Relaxed crystal structures

CsHF2 (I4/mcm), relaxed in PBE:
{"group": "I4/mcm", "cell": {"a": 6.275, "c": 7.931}, "sites": [["Cs", "4a", 0, 0, 0.25], ["H", "4d", 0, 0.5, 0], ["F", "8h", 0.1297, 0.6297, 0]]}

NH4F (P63mc), relaxed in PBE:
{"group": "P6_3mc", "cell": {"a": 4.455, "c": 7.233}, "sites": [["F", "2b", "1/3", "2/3", 0], ["N", "2b", "1/3", "2/3", 0.3764], ["H", "2b", "1/3", "2/3", 0.2311], ["H", "6c", 0.4618, 0.5382, 0.4247]]}

LiHF2 (R-3m), relaxed in PBE:
{"group": "R-3m", "cell": {"a": 3.049, "c": 13.243}, "sites": [["Li", "3a", 0, 0, 0], ["H", "3b", 0, 0, 0.5], ["F", "6c", 0, 0, 0.4135]]}

LiHF2 (I-42d), relaxed in PBE:
{"group": "I-42d", "cell": {"a": 8.433, "c": 5.033}, "sites": [["Li", "8d", 0.9476, 0.25, 0.125], ["H", "8d", 0.43, 0.25, 0.125], ["F", "16e", 0.0732, 0.1912, 0.8299]]}

Li2(HF2)F (P-6m2), relaxed in PBE:
{"group": "P-6m2", "cell": {"a": 2.943, "c": 6.875}, "sites": [["H", "1a", 0, 0, 0], ["F", "2g", 0, 0, 0.1666], ["Li", "2h", "1/3", "2/3", 0.3208], ["F", "1f", "2/3", "1/3", 0.5]]}

Li2(HF2)F (R-3m), relaxed in PBE:
{"group": "R-3m", "cell": {"a": 2.966, "c": 20.318}, "sites": [["H", "3b", 0, 0, 0.5], ["F", "6c", 0, 0, 0.4436], ["Li", "6c", 0, 0, 0.2754], ["F", "3a", 0, 0, 0]]}

Be(HF2)2 (I-42d), relaxed in PBE:
{"group": "I-42d", "cell": {"a": 9.2, "c": 4.961}, "sites": [["Be", "4a", 0, 0, 0], ["H", "8d", 0.0447, 0.25, 0.125], ["F", "16e", 0.046, 0.13, 0.1859]]}

Be(HF2)F (I212121), relaxed in PBE:
{"group": "I2_12_12_1", "cell": {"a": 4.836, "b": 9.299, "c": 6.52}, "sites": [["Be", "4c", 0, 0.25, 0.139], ["F", "4b", 0.25, 0.206, 0], ["F", "8d", 0.0789, 0.3792, 0.2814], ["H", "4a", 0.0743, 0.5, 0.25]]}

LiH3F4 (R32), relaxed in PBE:
{"group": "R32", "cell": {"a": 5.642, "c": 8.023}, "sites": [["Li", "3a", 0, 0, 0], ["F", "3b", 0, 0, 0.5], ["H", "9e", 0.2417, 0, 0.5], ["F", "9e", 0.4213, 0, 0.5]]}

Li4(HF2)F3 (P-6m2), relaxed in PBE:
{"group": "P-6m2", "cell": {"a": 2.91, "c": 11.582}, "sites": [["H", "1a", 0, 0, 0], ["F", "2g", 0, 0, 0.0989], ["Li", "2h", "1/3", "2/3", 0.1919], ["F", "2i", "2/3", "1/3", 0.2941], ["Li", "2g", 0, 0, 0.3945], ["F", "1d", "1/3", "2/3", 0.5]]}
